Relaxed surfaces of SbScTiO6 (P42nm)

Miller indices refer to the conventional cell with roughly a = 4.7 Å, c = 9.3 Å. A slab's termination, or an adsorbate's site, needn't be the most stable one. Unless it was free, the lattice is the bulk crystal's, which may come from another functional.

A (110) slab (48 O, 8 Sb, 8 Sc and 8 Ti atoms), relaxed in r2SCAN:
72
Lattice="6.6358 0 0 0 9.2723 0 0 0 27.525" pbc="T T F"
O 0 0.121 7.36
O 0 3.047 7.448
O 0 6.071 7.408
Ti 0 1.468 8.442
Sc 0 7.736 8.472
O 2.059 1.431 8.629
O 4.576 1.431 8.629
Sb 0 4.619 8.608
O 2.064 4.758 8.677
O 4.571 4.758 8.677
O 2.114 7.718 8.678
O 4.522 7.718 8.678
Sc 3.318 3.096 8.915
Ti 3.318 6.137 9.022
Sb 3.318 9.246 8.977
O 0 3.182 9.948
O 0 0.05 9.985
O 0 6.099 10.083
O 3.318 6.133 10.824
O 3.318 0.042 10.887
O 3.318 3.124 10.889
Sb 0 0.008 11.921
Sc 0 3.104 11.941
Ti 0 6.159 11.921
O 1.35 1.472 12.045
O 5.286 1.472 12.045
O 1.336 4.731 12.08
O 5.3 4.731 12.08
O 1.239 7.732 12.102
O 5.397 7.732 12.102
Ti 3.318 1.51 12.247
Sb 3.318 4.624 12.199
Sc 3.318 7.741 12.333
O 3.318 3.058 13.395
O 3.318 0.149 13.527
O 3.318 6.077 13.48
O 0 0.149 13.998
O 0 6.077 14.045
O 0 3.058 14.13
Sc 0 7.741 15.192
Ti 0 1.51 15.278
Sb 0 4.624 15.326
O 1.982 4.731 15.445
O 4.653 4.731 15.445
O 2.079 7.732 15.423
O 4.557 7.732 15.423
O 1.968 1.472 15.48
O 4.668 1.472 15.48
Sb 3.318 0.008 15.604
Sc 3.318 3.104 15.584
Ti 3.318 6.159 15.604
O 0 0.042 16.638
O 0 3.124 16.636
O 0 6.133 16.701
O 3.318 6.099 17.442
O 3.318 0.05 17.541
O 3.318 3.182 17.577
Ti 0 6.137 18.503
Sb 0 9.246 18.548
Sc 0 3.096 18.61
O 1.253 4.758 18.848
O 5.382 4.758 18.848
O 1.204 7.718 18.847
O 5.432 7.718 18.847
O 1.258 1.431 18.896
O 5.377 1.431 18.896
Sb 3.318 4.619 18.917
Ti 3.318 1.468 19.083
Sc 3.318 7.736 19.053
O 3.318 3.047 20.077
O 3.318 6.071 20.117
O 3.318 0.121 20.165

A (100) slab (36 O, 6 Sb, 6 Sc and 6 Ti atoms), relaxed in r2SCAN:
54
Lattice="4.6922 0 0 0 9.2723 0 0 0 28.5194" pbc="T T F"
O 0.558 1.406 7.332
O 0.698 4.788 7.408
O 0.802 7.698 7.506
Sc 0.091 3.115 8.34
Ti 0.223 6.15 8.395
Sb 0.075 9.24 8.458
O 3.674 4.701 9.224
O 3.664 7.781 9.154
O 3.635 1.445 9.295
O 1.444 3.091 9.848
O 1.41 6.116 9.829
O 1.38 0.087 9.887
Ti 2.407 1.518 10.74
Sb 2.401 4.624 10.705
Sc 2.424 7.738 10.773
O 3.247 3.076 11.595
O 3.352 6.089 11.648
O 3.329 0.106 11.671
O 0.991 4.727 12.141
O 0.981 1.468 12.172
O 0.911 7.724 12.225
Sb 0.046 0.005 13.101
Sc 0.052 3.09 13.082
Ti 0.057 6.14 13.074
O 3.844 7.726 13.944
O 3.777 1.466 14.038
O 3.792 4.732 13.995
O 1.446 0.096 14.525
O 1.431 6.103 14.481
O 1.498 3.089 14.575
Ti 2.403 1.504 15.446
Sb 2.392 4.641 15.418
Sc 2.398 7.726 15.438
O 3.258 3.087 16.295
O 3.328 6.104 16.347
O 3.337 0.091 16.379
O 0.983 4.742 16.848
O 1.006 1.452 16.871
O 0.901 7.712 16.924
Sc 0.078 3.102 17.747
Ti 0.06 6.154 17.78
Sb 0.055 9.26 17.814
O 3.726 4.724 18.632
O 3.756 1.48 18.69
O 3.79 7.728 18.671
O 1.289 6.082 19.224
O 1.327 0.065 19.296
O 1.318 3.145 19.366
Ti 2.569 1.513 20.124
Sb 2.421 4.604 20.062
Sc 2.437 7.752 20.18
O 3.149 3.062 21.013
O 3.044 0.152 21.111
O 2.904 6.042 21.188
